Relaxed structures: Fm-3m Pt(111) on Pm-3m YbPd(111)

3 cells of Pt(111) on 1 of YbPd(111), with [11-2] along [10-1]; the film is strained by −0.5% and −0.5% in the plane and +0.9% along its normal. The learned potential PET-MAD placed the film on the substrate, for up to three pairs of terminations. DFT then relaxed up to 6 Å on each side of the interface, with the rest of the substrate held and the rest of the film rigid, and the same atoms of each slab alone.

The interface (Pd6Pt18Yb6), relaxed in r2SCAN+rVV10:
30
Lattice="4.794 0 0 -2.397 4.1517 0 0 0 38.4" pbc="T T F"
Yb 0.001 0 6.908
Pd 0 2.765 8.152
Yb 2.399 1.382 9.088
Pd 0 0 10.025
Yb 0.002 2.768 11.156
Pd 2.396 1.385 12.132
Yb 4.785 0.009 13.159
Pd -0.013 2.782 14.236
Yb 2.385 1.399 15.113
Pd 4.774 0.025 16.183
Yb -0.024 2.799 17.513
Pd 2.37 1.417 17.79
Pt 1.551 0.031 19.968
Pt -0.812 1.412 19.964
Pt 1.569 2.825 19.965
Pt 3.156 0.031 22.293
Pt 0.753 1.427 22.296
Pt 3.165 2.808 22.294
Pt 4.758 0.051 24.565
Pt 2.361 1.437 24.566
Pt -0.036 2.819 24.578
Pt 1.571 0.071 26.827
Pt -0.826 1.455 26.827
Pt 1.571 2.839 26.827
Pt 3.17 0.07 29.095
Pt 0.773 1.454 29.095
Pt -1.624 2.837 29.095
Pt -0.028 0.072 31.403
Pt 2.369 1.456 31.403
Pt -0.028 2.84 31.403

The strained slab of Fm-3m Pt(111) alone (Pt18), relaxed in r2SCAN+rVV10:
18
Lattice="4.794 0 0 -2.397 4.1517 0 0 0 25.6" pbc="T T F"
Pt 1.539 0.03 7.122
Pt 3.936 1.414 7.122
Pt 1.539 2.798 7.122
Pt 3.134 0.024 9.418
Pt 0.737 1.408 9.418
Pt 3.134 2.791 9.418
Pt 4.746 0.045 11.68
Pt 2.349 1.429 11.68
Pt -0.048 2.812 11.68
Pt 1.558 0.057 13.934
Pt 3.955 1.441 13.934
Pt 1.558 2.825 13.934
Pt 3.157 0.056 16.202
Pt 0.76 1.44 16.202
Pt 3.157 2.824 16.202
Pt 4.753 0.058 18.51
Pt 2.356 1.442 18.51
Pt -0.041 2.826 18.51

The interface (Pd6Pt18Yb6), relaxed in r2SCAN+rVV10:
30
Lattice="4.794 0 0 -2.397 4.1517 0 0 0 38.4" pbc="T T F"
Pd 0.01 2.768 7.024
Yb 2.406 1.382 7.339
Pd -2.394 4.149 8.514
Yb 0.004 2.765 9.704
Pd 2.399 1.381 10.63
Yb -2.395 4.15 11.662
Pd -0.024 2.782 12.742
Yb 2.348 1.416 13.718
Pd 4.72 0.046 14.682
Yb -0.092 2.832 15.763
Pd 2.269 1.481 16.797
Yb 4.672 0.097 17.677
Pt 0.475 2.332 19.492
Pt 2.793 0.932 19.593
Pt -1.86 3.594 20.085
Pt -0.363 0.977 22.1
Pt 2.024 2.284 22.18
Pt -0.267 3.707 22.174
Pt 1.241 0.951 24.435
Pt -1.144 2.331 24.441
Pt 1.253 3.725 24.452
Pt 2.845 0.966 26.705
Pt 0.448 2.35 26.705
Pt -1.95 3.734 26.705
Pt -0.351 0.965 28.974
Pt 2.046 2.349 28.974
Pt -0.351 3.733 28.974
Pt 1.245 0.968 31.282
Pt -1.152 2.352 31.282
Pt 1.245 3.736 31.282
